Relaxed structures from a DFT study of Sc substituting for Al at the metastable form of the coincidence interface of Al3Sc(111) with N-terminated wurtzite AlN(000-1)

They can include metastable forms and reference structures, such as a clean host or a free molecule. Learned potentials proposed many of the starting structures, and made any amorphous part.

A slab (Al132N52Sc28, net moment 6.4 μB), relaxed in r2SCAN with the first 42 atoms held:
212
Lattice="11.5584 0 0 -5.7792 10.0099 0 0 0 37.69" pbc="T T F"
N 8.051 0.807 13.53
N -0.331 1.564 13.531
Al 9.42 2.101 13.467
N 8.975 3.933 13.534
N 4.977 0.054 13.588
N 2.796 2.352 13.649
N 5.889 3.166 13.575
N 0.543 4.616 13.584
N 3.635 5.432 13.571
N -1.694 6.969 13.589
N 1.389 7.705 13.645
N 4.478 8.525 13.577
N -3.926 9.286 13.589
N 6.724 6.248 13.651
Al 3.196 0.533 14.184
Al 6.301 1.373 14.181
Al 0.986 2.839 14.209
Al 4.128 3.683 14.192
Al 7.207 4.435 14.203
Al -1.216 5.163 14.187
Al 1.875 5.885 14.189
Al 4.902 6.737 14.185
Al -3.457 7.501 14.184
Al -0.384 8.271 14.18
Al 2.717 9.033 14.196
Al 5.828 9.775 14.185
Al -2.169 7.077 16.733
Al -3.611 9.604 16.727
Al -0.705 9.588 16.729
Al 6.504 2.029 16.802
Al 0.692 2.117 16.83
Sc 3.564 2.085 16.826
Al 5.026 4.549 16.766
Al 7.94 4.536 16.832
Al -0.761 4.61 16.803
Al 2.16 4.64 16.764
Sc 6.538 7.043 16.824
Sc 0.753 7.132 16.829
Al 3.672 7.075 16.76
Al 2.222 9.6 16.828
Al 5.111 9.616 16.797
Sc 9.395 2.08 16.916
N 3.197 0.56 6.543
N 4.081 3.641 6.535
N 1.849 5.937 6.541
N 4.965 6.726 6.502
N -3.476 7.491 6.543
N -0.372 8.258 6.521
N 6.308 1.321 6.555
N 0.954 2.855 6.592
N 7.194 4.409 6.555
N -1.257 5.18 6.567
N 2.743 9.027 6.561
N 5.852 9.805 6.618
Al 5.027 0.025 6.837
N 9.418 2.099 6.816
Al -1.645 6.962 6.844
Al 4.573 8.498 6.846
Al 8.044 0.843 6.875
Al -0.34 1.572 6.861
Al 2.69 2.372 6.865
Al 5.874 3.063 6.859
Al 9.017 3.919 6.877
Al 0.475 4.614 6.851
Al 3.677 5.483 6.854
Al 6.685 6.227 6.853
Al 1.35 7.754 6.86
Al -3.972 9.305 6.879
N 4.938 0.047 8.812
Al 9.409 2.093 8.835
N 2.799 2.338 8.799
N 5.852 3.176 8.799
N 0.547 4.694 8.817
N 3.613 5.412 8.801
N 6.763 6.225 8.794
N -1.725 6.995 8.816
N 1.422 7.725 8.798
N 4.48 8.504 8.818
N -3.885 9.273 8.816
N 8.06 0.766 8.89
N 8.933 3.927 8.89
N -0.351 1.591 8.968
Al 6.275 1.336 9.184
Al 0.999 2.884 9.187
Al -1.245 5.202 9.196
Al 4.957 6.719 9.204
Al -0.378 8.264 9.207
Al 5.85 9.776 9.173
Al 3.201 0.551 9.297
Al 4.082 3.639 9.289
Al 7.175 4.444 9.291
Al 1.856 5.946 9.293
Al -3.467 7.489 9.296
Al 2.735 8.998 9.297
N 6.266 1.353 11.15
N 3.184 0.56 11.219
N 1.027 2.88 11.163
N 4.085 3.642 11.205
N 7.165 4.452 11.204
N -1.225 5.2 11.16
N 1.861 5.949 11.211
N 4.963 6.714 11.17
N -3.479 7.484 11.22
N -0.361 8.263 11.181
N 2.719 8.991 11.211
N 5.865 9.748 11.152
Al 8.03 0.79 11.545
Al -0.317 1.567 11.459
N 9.405 2.106 11.456
Al 4.971 0.05 11.641
Al 8.966 3.957 11.553
Al 0.534 4.645 11.644
Al -1.687 6.975 11.644
Al 4.513 8.511 11.639
Al 2.766 2.359 11.68
Al 5.865 3.14 11.658
Al 3.638 5.439 11.653
Al 6.725 6.234 11.682
Al 1.392 7.724 11.68
Al -3.935 9.283 11.658
Sc 0.758 0.44 19.226
Al 3.628 0.398 19.167
Sc 6.517 0.377 19.22
Al 9.421 0.394 19.204
Al -0.71 2.944 19.206
Al 2.159 2.945 19.174
Al 5.07 2.906 19.155
Al 7.926 2.907 19.206
Sc -2.197 5.431 19.221
Al 0.718 5.42 19.155
Sc 3.62 5.42 19.23
Al 6.493 5.392 19.175
Al -3.596 7.936 19.17
Al -0.728 7.921 19.17
Al 2.207 7.919 19.175
Al 5.072 7.933 19.155
Sc -2.158 8.756 21.544
Al -0.7 1.248 21.566
Al 5.065 1.242 21.556
Al 7.952 1.239 21.563
Al 2.182 1.254 21.564
Sc 6.498 3.747 21.558
Al -2.163 3.761 21.564
Sc 0.737 3.764 21.553
Al 3.617 3.76 21.574
Al 5.062 6.247 21.574
Al -3.611 6.254 21.558
Al -0.715 6.258 21.551
Al 2.183 6.253 21.566
Al 0.735 8.749 21.558
Sc 3.631 8.746 21.557
Al -5.04 8.76 21.562
Al 0.741 2.069 23.91
Sc 3.632 2.084 23.941
Al 6.51 2.087 23.921
Sc 9.397 2.086 23.922
Al -0.705 4.589 23.917
Al 2.184 4.593 23.948
Al 7.948 4.58 23.918
Al -2.156 7.09 23.909
Sc 0.732 7.086 23.933
Al 3.625 7.077 23.946
Sc 6.516 7.081 23.936
Al -3.593 9.59 23.92
Al -0.718 9.584 23.914
Al 2.181 9.582 23.919
Al 5.082 9.59 23.92
Al 5.064 4.585 23.951
Sc 6.506 0.42 26.224
Al -0.702 2.914 26.246
Sc -2.164 5.418 26.224
Sc 0.752 0.409 26.287
Al 3.639 0.402 26.309
Al 9.402 0.43 26.275
Al 2.203 2.912 26.285
Al 7.944 2.916 26.31
Al 6.513 5.41 26.343
Al -3.574 7.931 26.294
Al -0.719 7.927 26.29
Al 5.087 7.914 26.288
Al 5.089 2.923 26.352
Sc 3.625 5.425 26.351
Al 0.738 5.461 26.372
Al 2.143 7.898 26.354
Al -0.657 1.205 28.632
Al 8.024 1.265 28.622
Sc 0.752 3.651 28.568
Al 9.417 3.702 28.567
Al -3.562 6.257 28.623
Al 0.749 8.782 28.611
Sc 3.668 8.784 28.582
Al 2.231 1.215 28.689
Al 5.203 1.188 28.727
Al 3.62 3.788 28.738
Al -0.786 6.184 28.655
Al -4.987 8.759 28.709
Sc -2.132 8.759 28.745
Sc 6.534 3.758 28.814
Al 5.057 6.27 28.753
Sc 2.015 6.32 29.276
Al 9.674 2.199 30.886
Al 8.549 4.793 30.93
Sc 3.756 2.028 30.995
Al -0.372 4.7 30.98
Sc 6.73 7.042 31.044
Sc 2.169 9.682 31.001
Al 5.162 9.663 31.037
Al 0.867 2.057 31.053
Al 4.856 4.791 31.126
Al -3.712 9.704 31.1
Al 3.847 7.269 31.22
Al 2.225 4.381 31.375

A slab (Al133N52Sc27, net moment 6.4 μB), relaxed in r2SCAN with the first 42 atoms held:
212
Lattice="11.5584 0 0 -5.7792 10.0099 0 0 0 37.69" pbc="T T F"
N 8.051 0.807 13.53
N -0.331 1.564 13.531
Al 9.42 2.101 13.467
N 8.975 3.933 13.534
N 4.977 0.054 13.588
N 2.796 2.352 13.649
N 5.889 3.166 13.575
N 0.543 4.616 13.584
N 3.635 5.432 13.571
N -1.694 6.969 13.589
N 1.389 7.705 13.645
N 4.478 8.525 13.577
N -3.926 9.286 13.589
N 6.724 6.248 13.651
Al 3.196 0.533 14.184
Al 6.301 1.373 14.181
Al 0.986 2.839 14.209
Al 4.128 3.683 14.192
Al 7.207 4.435 14.203
Al -1.216 5.163 14.187
Al 1.875 5.885 14.189
Al 4.902 6.737 14.185
Al -3.457 7.501 14.184
Al -0.384 8.271 14.18
Al 2.717 9.033 14.196
Al 5.828 9.775 14.185
Al -2.169 7.077 16.733
Al -3.611 9.604 16.727
Al -0.705 9.588 16.729
Al 6.504 2.029 16.802
Al 0.692 2.117 16.83
Sc 3.564 2.085 16.826
Al 5.026 4.549 16.766
Al 7.94 4.536 16.832
Al -0.761 4.61 16.803
Al 2.16 4.64 16.764
Sc 6.538 7.043 16.824
Sc 0.753 7.132 16.829
Al 3.672 7.075 16.76
Al 2.222 9.6 16.828
Al 5.111 9.616 16.797
Sc 9.395 2.08 16.916
N 3.197 0.56 6.543
N 4.081 3.641 6.535
N 1.849 5.937 6.542
N 4.965 6.726 6.502
N -3.476 7.491 6.544
N -0.371 8.258 6.522
N 6.308 1.322 6.555
N 0.954 2.856 6.592
N 7.194 4.409 6.555
N -1.257 5.18 6.567
N 2.743 9.027 6.561
N 5.852 9.805 6.618
Al 5.027 0.026 6.837
N 9.418 2.099 6.815
Al -1.645 6.962 6.844
Al 4.573 8.498 6.846
Al 8.044 0.843 6.875
Al -0.34 1.572 6.861
Al 2.69 2.373 6.865
Al 5.874 3.063 6.859
Al 9.017 3.919 6.877
Al 0.475 4.614 6.851
Al 3.677 5.483 6.854
Al 6.685 6.227 6.853
Al 1.35 7.754 6.86
Al -3.972 9.305 6.88
N 4.938 0.047 8.812
Al 9.409 2.093 8.835
N 2.8 2.338 8.8
N 5.852 3.176 8.799
N 0.547 4.694 8.817
N 3.614 5.412 8.801
N 6.763 6.225 8.794
N -1.725 6.995 8.816
N 1.422 7.725 8.798
N 4.479 8.504 8.818
N -3.885 9.273 8.816
N 8.06 0.766 8.89
N 8.932 3.927 8.89
N -0.351 1.591 8.968
Al 6.275 1.336 9.184
Al 0.999 2.884 9.186
Al -1.245 5.202 9.196
Al 4.957 6.719 9.205
Al -0.378 8.264 9.207
Al 5.85 9.776 9.172
Al 3.201 0.551 9.297
Al 4.082 3.639 9.289
Al 7.175 4.444 9.291
Al 1.856 5.946 9.293
Al -3.467 7.489 9.296
Al 2.735 8.998 9.297
N 6.266 1.353 11.15
N 3.184 0.56 11.219
N 1.027 2.88 11.163
N 4.085 3.642 11.205
N 7.165 4.452 11.204
N -1.225 5.2 11.16
N 1.861 5.949 11.211
N 4.964 6.714 11.171
N -3.479 7.484 11.22
N -0.361 8.263 11.181
N 2.719 8.991 11.211
N 5.865 9.748 11.152
Al 8.03 0.79 11.545
Al -0.317 1.567 11.459
N 9.405 2.106 11.456
Al 4.971 0.05 11.641
Al 8.966 3.957 11.553
Al 0.534 4.645 11.644
Al -1.687 6.975 11.644
Al 4.513 8.511 11.639
Al 2.766 2.359 11.68
Al 5.865 3.14 11.658
Al 3.638 5.439 11.653
Al 6.725 6.234 11.682
Al 1.392 7.724 11.68
Al -3.935 9.283 11.657
Sc 0.758 0.44 19.227
Al 3.628 0.398 19.17
Sc 6.517 0.377 19.221
Al 9.421 0.395 19.203
Al -0.711 2.943 19.204
Al 2.16 2.944 19.173
Al 5.071 2.905 19.156
Al 7.926 2.907 19.206
Sc -2.196 5.43 19.224
Al 0.718 5.419 19.152
Sc 3.621 5.42 19.226
Al 6.494 5.392 19.175
Al -3.597 7.936 19.172
Al -0.732 7.923 19.171
Al 2.207 7.92 19.172
Al 5.074 7.933 19.154
Sc 0.733 3.762 21.545
Al -0.701 1.249 21.568
Al 5.065 1.241 21.559
Al 7.952 1.24 21.567
Al 2.179 1.252 21.566
Sc 6.502 3.745 21.556
Al -2.164 3.76 21.568
Al 3.619 3.756 21.566
Al 5.065 6.247 21.567
Al -3.609 6.254 21.563
Al -0.719 6.257 21.554
Al 2.183 6.252 21.557
Sc 3.631 8.749 21.551
Al -5.04 8.761 21.564
Sc -2.158 8.756 21.553
Al 0.734 8.751 21.558
Al 0.735 2.076 23.916
Sc 3.63 2.08 23.94
Al 6.512 2.08 23.926
Sc 9.399 2.087 23.931
Al -0.708 4.587 23.923
Al 2.183 4.59 23.918
Al 5.071 4.58 23.934
Al 7.955 4.583 23.927
Al -2.157 7.09 23.926
Sc 0.731 7.086 23.919
Al 3.627 7.077 23.917
Sc 6.518 7.084 23.939
Al -3.593 9.59 23.934
Al -0.716 9.584 23.928
Al 2.177 9.587 23.919
Al 5.076 9.59 23.921
Sc 0.736 0.413 26.298
Al 3.633 0.407 26.333
Sc 6.511 0.409 26.254
Al 9.398 0.432 26.284
Al -0.716 2.919 26.273
Al 2.19 2.919 26.277
Al 5.085 2.908 26.321
Al 7.953 2.916 26.311
Sc -2.153 5.426 26.268
Al 0.734 5.44 26.292
Sc 3.629 5.42 26.296
Al 6.522 5.416 26.324
Al -3.581 7.93 26.319
Al -0.727 7.93 26.312
Al 2.153 7.909 26.284
Al 5.078 7.916 26.28
Al 8.017 1.255 28.643
Sc 0.76 3.752 28.553
Sc 3.617 8.738 28.558
Al -0.691 1.234 28.677
Al 2.161 1.243 28.693
Al -2.141 3.733 28.658
Sc 6.505 3.74 28.726
Al 3.634 3.768 28.683
Al -0.699 6.245 28.748
Al 5.053 6.241 28.709
Al -3.568 6.257 28.675
Al 0.714 8.665 28.66
Al -5.045 8.77 28.705
Al 5.179 1.175 28.761
Al 2.164 6.254 28.767
Sc -2.177 8.774 28.788
Sc 3.643 2.078 30.978
Al 9.533 2.071 31.025
Al -0.667 4.467 31.04
Al 8.264 4.732 30.988
Al 3.601 7.082 31.044
Sc 6.588 7.081 31.03
Al 5.01 9.602 31.043
Sc 2.057 9.693 31.02
Al 0.762 2.145 31.074
Al 2.16 4.602 31.064
Al 4.921 4.711 31.101
Al -3.85 9.758 31.139

A slab (Al132N52Sc28, net moment 7.3 μB), relaxed in r2SCAN with the first 42 atoms held:
212
Lattice="11.5584 0 0 -5.7792 10.0099 0 0 0 37.69" pbc="T T F"
N 8.051 0.807 13.53
N -0.331 1.564 13.531
Al 9.42 2.101 13.467
N 8.975 3.933 13.534
N 4.977 0.054 13.588
N 2.796 2.352 13.649
N 5.889 3.166 13.575
N 0.543 4.616 13.584
N 3.635 5.432 13.571
N -1.694 6.969 13.589
N 1.389 7.705 13.645
N 4.478 8.525 13.577
N -3.926 9.286 13.589
N 6.724 6.248 13.651
Al 3.196 0.533 14.184
Al 6.301 1.373 14.181
Al 0.986 2.839 14.209
Al 4.128 3.683 14.192
Al 7.207 4.435 14.203
Al -1.216 5.163 14.187
Al 1.875 5.885 14.189
Al 4.902 6.737 14.185
Al -3.457 7.501 14.184
Al -0.384 8.271 14.18
Al 2.717 9.033 14.196
Al 5.828 9.775 14.185
Al -2.169 7.077 16.733
Al -3.611 9.604 16.727
Al -0.705 9.588 16.729
Al 6.504 2.029 16.802
Al 0.692 2.117 16.83
Sc 3.564 2.085 16.826
Al 5.026 4.549 16.766
Al 7.94 4.536 16.832
Al -0.761 4.61 16.803
Al 2.16 4.64 16.764
Sc 6.538 7.043 16.824
Sc 0.753 7.132 16.829
Al 3.672 7.075 16.76
Al 2.222 9.6 16.828
Al 5.111 9.616 16.797
Sc 9.395 2.08 16.916
N 3.197 0.56 6.543
N 4.081 3.641 6.535
N 1.849 5.937 6.541
N 4.965 6.726 6.502
N -3.476 7.491 6.544
N -0.372 8.258 6.521
N 6.308 1.321 6.554
N 0.954 2.855 6.591
N 7.194 4.409 6.555
N -1.257 5.18 6.567
N 2.743 9.027 6.561
N 5.851 9.805 6.617
Al 5.026 0.026 6.837
N 9.418 2.099 6.815
Al -1.645 6.962 6.844
Al 4.573 8.498 6.846
Al 8.044 0.843 6.875
Al -0.34 1.572 6.861
Al 2.689 2.372 6.864
Al 5.874 3.063 6.859
Al 9.017 3.919 6.877
Al 0.475 4.614 6.851
Al 3.677 5.483 6.854
Al 6.685 6.227 6.853
Al 1.35 7.754 6.86
Al -3.972 9.305 6.879
N 4.938 0.047 8.811
Al 9.409 2.093 8.834
N 2.799 2.338 8.799
N 5.852 3.176 8.799
N 0.547 4.694 8.817
N 3.613 5.412 8.801
N 6.763 6.225 8.794
N -1.725 6.995 8.816
N 1.421 7.725 8.798
N 4.479 8.504 8.818
N -3.885 9.273 8.816
N 8.06 0.767 8.89
N 8.932 3.927 8.89
N -0.351 1.591 8.967
Al 6.275 1.336 9.184
Al 0.999 2.884 9.187
Al -1.245 5.202 9.196
Al 4.957 6.719 9.204
Al -0.378 8.264 9.207
Al 5.85 9.776 9.173
Al 3.201 0.551 9.297
Al 4.082 3.639 9.289
Al 7.175 4.444 9.291
Al 1.856 5.946 9.293
Al -3.467 7.489 9.296
Al 2.735 8.998 9.297
N 6.266 1.353 11.15
N 3.184 0.56 11.219
N 1.027 2.88 11.163
N 4.085 3.642 11.205
N 7.165 4.452 11.204
N -1.225 5.2 11.16
N 1.861 5.949 11.211
N 4.964 6.714 11.17
N -3.479 7.484 11.22
N -0.361 8.263 11.181
N 2.719 8.991 11.211
N 5.865 9.748 11.152
Al 8.03 0.79 11.545
Al -0.317 1.567 11.46
N 9.405 2.106 11.456
Al 4.971 0.05 11.641
Al 8.966 3.957 11.552
Al 0.534 4.645 11.644
Al -1.687 6.975 11.644
Al 4.513 8.511 11.639
Al 2.766 2.359 11.68
Al 5.865 3.14 11.658
Al 3.638 5.439 11.653
Al 6.725 6.234 11.682
Al 1.392 7.724 11.68
Al -3.935 9.283 11.658
Sc 0.757 0.441 19.227
Al 3.627 0.399 19.172
Sc 6.516 0.378 19.222
Al 9.421 0.395 19.205
Al -0.711 2.943 19.206
Al 2.158 2.945 19.174
Al 5.071 2.906 19.154
Al 7.926 2.906 19.205
Sc -2.197 5.431 19.221
Al 0.718 5.419 19.153
Sc 3.62 5.419 19.228
Al 6.493 5.392 19.173
Al -3.598 7.937 19.172
Al -0.731 7.924 19.171
Al 2.206 7.92 19.174
Al 5.073 7.934 19.153
Al -0.716 6.259 21.549
Al -0.703 1.248 21.568
Al 5.064 1.243 21.562
Al 7.951 1.24 21.565
Al 2.18 1.254 21.569
Sc 6.502 3.745 21.554
Al -2.165 3.755 21.56
Sc 0.732 3.761 21.553
Al 3.619 3.753 21.568
Al 5.064 6.247 21.564
Al 2.184 6.253 21.561
Al 7.945 6.256 21.554
Sc 3.631 8.75 21.556
Al -5.042 8.763 21.562
Sc -2.159 8.756 21.555
Al 0.734 8.753 21.558
Al 0.737 2.079 23.927
Al 6.505 2.083 23.924
Sc 9.399 2.083 23.923
Al -0.708 4.584 23.914
Al 2.188 4.587 23.916
Al 5.067 4.578 23.924
Al 7.946 4.58 23.915
Al -2.159 7.092 23.915
Sc 0.731 7.089 23.923
Al 3.628 7.08 23.922
Sc 6.517 7.087 23.929
Al -3.6 9.594 23.934
Al -0.711 9.597 23.923
Al 2.176 9.591 23.926
Al 5.071 9.59 23.933
Sc 3.623 2.08 23.954
Sc -2.162 5.419 26.214
Sc 0.731 0.413 26.305
Sc 6.513 0.426 26.269
Al 9.399 0.447 26.303
Al -0.701 2.918 26.282
Al 2.18 2.917 26.322
Al 5.076 2.916 26.328
Al 7.932 2.918 26.284
Al 0.746 5.413 26.271
Sc 3.635 5.414 26.29
Al 6.507 5.398 26.292
Al -3.588 7.938 26.314
Al -0.721 7.945 26.294
Al 2.162 7.915 26.294
Al 5.086 7.915 26.293
Al 3.629 0.4 26.351
Al 9.382 3.695 28.524
Al -0.641 6.309 28.479
Al 2.245 6.238 28.648
Al 7.911 6.271 28.554
Al 0.756 8.696 28.643
Sc 3.637 8.775 28.599
Al 2.163 1.233 28.705
Al 5.122 1.196 28.723
Al 7.96 1.245 28.703
Al -0.68 1.257 28.695
Sc 0.7 3.789 28.689
Al 3.64 3.766 28.695
Al 5.075 6.238 28.708
Al -5.039 8.789 28.733
Sc 6.516 3.744 28.782
Sc -2.157 8.726 28.837
Al -2.031 5.462 30.617
Al 0.672 6.804 30.817
Sc 9.418 2.293 30.948
Sc 3.658 2.051 30.99
Al 2.253 4.555 31.037
Sc 6.689 7.012 30.991
Al 3.658 7.082 31.01
Al 0.766 2.048 31.076
Al 4.89 4.71 31.134
Sc 1.972 9.522 31.115
Al -3.814 9.694 31.14
Al 5.005 9.664 31.149

A slab (Al132N52Sc28, net moment 5.7 μB), relaxed in r2SCAN with the first 42 atoms held:
212
Lattice="11.5584 0 0 -5.7792 10.0099 0 0 0 37.69" pbc="T T F"
N 8.051 0.807 13.53
N -0.331 1.564 13.531
Al 9.42 2.101 13.467
N 8.975 3.933 13.534
N 4.977 0.054 13.588
N 2.796 2.352 13.649
N 5.889 3.166 13.575
N 0.543 4.616 13.584
N 3.635 5.432 13.571
N -1.694 6.969 13.589
N 1.389 7.705 13.645
N 4.478 8.525 13.577
N -3.926 9.286 13.589
N 6.724 6.248 13.651
Al 3.196 0.533 14.184
Al 6.301 1.373 14.181
Al 0.986 2.839 14.209
Al 4.128 3.683 14.192
Al 7.207 4.435 14.203
Al -1.216 5.163 14.187
Al 1.875 5.885 14.189
Al 4.902 6.737 14.185
Al -3.457 7.501 14.184
Al -0.384 8.271 14.18
Al 2.717 9.033 14.196
Al 5.828 9.775 14.185
Al -2.169 7.077 16.733
Al -3.611 9.604 16.727
Al -0.705 9.588 16.729
Al 6.504 2.029 16.802
Al 0.692 2.117 16.83
Sc 3.564 2.085 16.826
Al 5.026 4.549 16.766
Al 7.94 4.536 16.832
Al -0.761 4.61 16.803
Al 2.16 4.64 16.764
Sc 6.538 7.043 16.824
Sc 0.753 7.132 16.829
Al 3.672 7.075 16.76
Al 2.222 9.6 16.828
Al 5.111 9.616 16.797
Sc 9.395 2.08 16.916
N 3.197 0.56 6.543
N 4.081 3.641 6.535
N 1.849 5.937 6.541
N 4.965 6.726 6.502
N -3.476 7.491 6.544
N -0.372 8.258 6.521
N 6.308 1.321 6.554
N 0.954 2.855 6.591
N 7.194 4.409 6.555
N -1.257 5.18 6.567
N 2.743 9.027 6.561
N 5.852 9.805 6.618
Al 5.027 0.025 6.837
N 9.418 2.099 6.816
Al -1.645 6.962 6.844
Al 4.573 8.498 6.846
Al 8.044 0.843 6.875
Al -0.34 1.572 6.861
Al 2.69 2.372 6.864
Al 5.874 3.063 6.859
Al 9.017 3.919 6.877
Al 0.475 4.614 6.851
Al 3.677 5.483 6.854
Al 6.685 6.227 6.853
Al 1.35 7.754 6.86
Al -3.972 9.305 6.879
N 4.938 0.047 8.811
Al 9.409 2.093 8.835
N 2.799 2.338 8.799
N 5.852 3.176 8.799
N 0.547 4.694 8.817
N 3.613 5.412 8.801
N 6.763 6.225 8.794
N -1.725 6.995 8.816
N 1.422 7.725 8.798
N 4.48 8.504 8.818
N -3.885 9.273 8.816
N 8.06 0.767 8.89
N 8.933 3.927 8.89
N -0.351 1.591 8.967
Al 6.275 1.336 9.184
Al 0.999 2.884 9.187
Al -1.245 5.202 9.196
Al 4.957 6.719 9.204
Al -0.378 8.264 9.207
Al 5.85 9.776 9.172
Al 3.201 0.551 9.297
Al 4.082 3.639 9.289
Al 7.175 4.444 9.291
Al 1.856 5.946 9.293
Al -3.467 7.489 9.296
Al 2.735 8.998 9.297
N 6.266 1.353 11.15
N 3.184 0.56 11.219
N 1.027 2.88 11.163
N 4.085 3.642 11.205
N 7.165 4.452 11.204
N -1.225 5.2 11.16
N 1.861 5.949 11.211
N 4.964 6.714 11.17
N -3.479 7.484 11.219
N -0.361 8.263 11.181
N 2.719 8.991 11.211
N 5.865 9.748 11.152
Al 8.03 0.789 11.545
Al -0.317 1.567 11.46
N 9.405 2.106 11.456
Al 4.971 0.05 11.641
Al 8.966 3.957 11.552
Al 0.534 4.645 11.644
Al -1.687 6.975 11.644
Al 4.513 8.511 11.639
Al 2.766 2.359 11.68
Al 5.865 3.14 11.658
Al 3.638 5.439 11.653
Al 6.725 6.234 11.682
Al 1.392 7.724 11.68
Al -3.935 9.283 11.658
Sc 0.756 0.44 19.227
Al 3.626 0.398 19.17
Sc 6.516 0.378 19.223
Al 9.421 0.396 19.204
Al -0.712 2.943 19.205
Al 2.159 2.944 19.174
Al 5.07 2.906 19.155
Al 7.927 2.907 19.206
Sc -2.197 5.431 19.224
Al 0.717 5.418 19.152
Sc 3.62 5.42 19.226
Al 6.493 5.392 19.175
Al -3.597 7.937 19.173
Al -0.733 7.923 19.17
Al 2.206 7.92 19.173
Al 5.073 7.933 19.154
Sc 0.731 3.761 21.547
Al -0.702 1.249 21.569
Al 5.064 1.243 21.562
Al 7.952 1.24 21.566
Al 2.179 1.251 21.567
Sc 6.501 3.745 21.555
Al -2.165 3.761 21.568
Al 3.619 3.755 21.565
Al 5.066 6.248 21.566
Al -3.611 6.256 21.565
Al -0.722 6.256 21.554
Al 2.183 6.252 21.557
Sc 3.63 8.75 21.551
Al -5.04 8.759 21.567
Sc -2.157 8.756 21.553
Al 0.732 8.752 21.559
Al 0.735 2.078 23.92
Sc 3.627 2.078 23.946
Al 6.514 2.08 23.926
Sc 9.403 2.083 23.929
Al -0.718 4.589 23.92
Al 2.178 4.585 23.912
Al 5.074 4.583 23.925
Al 7.952 4.586 23.923
Al -2.165 7.09 23.926
Sc 0.728 7.088 23.917
Al 3.626 7.082 23.911
Al -3.593 9.586 23.936
Al -0.719 9.584 23.933
Al 2.174 9.589 23.921
Al 5.074 9.589 23.924
Sc 6.512 7.09 23.953
Sc 0.74 0.415 26.289
Al 3.631 0.4 26.345
Sc 6.525 0.415 26.276
Al 9.412 0.423 26.287
Al -0.729 2.911 26.29
Al 2.176 2.916 26.281
Al 5.086 2.905 26.312
Al 7.961 2.928 26.289
Sc -2.164 5.421 26.273
Al 0.722 5.444 26.281
Sc 3.63 5.416 26.27
Al 6.519 5.417 26.323
Al -3.592 7.934 26.346
Al -0.741 7.921 26.31
Al 2.166 7.91 26.257
Al 5.069 7.928 26.317
Al 0.692 8.627 28.535
Al 8.111 1.318 28.579
Al -2.172 3.79 28.64
Sc 0.728 3.776 28.578
Al 2.212 6.195 28.607
Sc 3.546 8.734 28.62
Al 5.096 1.22 28.721
Al -0.697 1.256 28.724
Al 2.133 1.256 28.685
Sc 6.497 3.708 28.681
Al 3.628 3.753 28.654
Al 5.048 6.24 28.688
Al -3.6 6.262 28.725
Al -0.747 6.255 28.711
Sc -2.176 8.795 28.835
Al 6.447 8.822 28.777
Sc 6.964 0.17 30.812
Al 0.904 7.163 30.778
Al 2.213 4.628 30.95
Al 0.627 2.148 31.008
Sc 3.597 2.072 30.963
Al 9.326 2.371 30.954
Al 3.626 7.027 31.045
Al 4.949 4.648 31.053
Al 8.07 4.718 31.06
Sc 6.528 7.111 31.062
Al -3.926 9.782 31.104
Sc 4.724 9.77 31.312
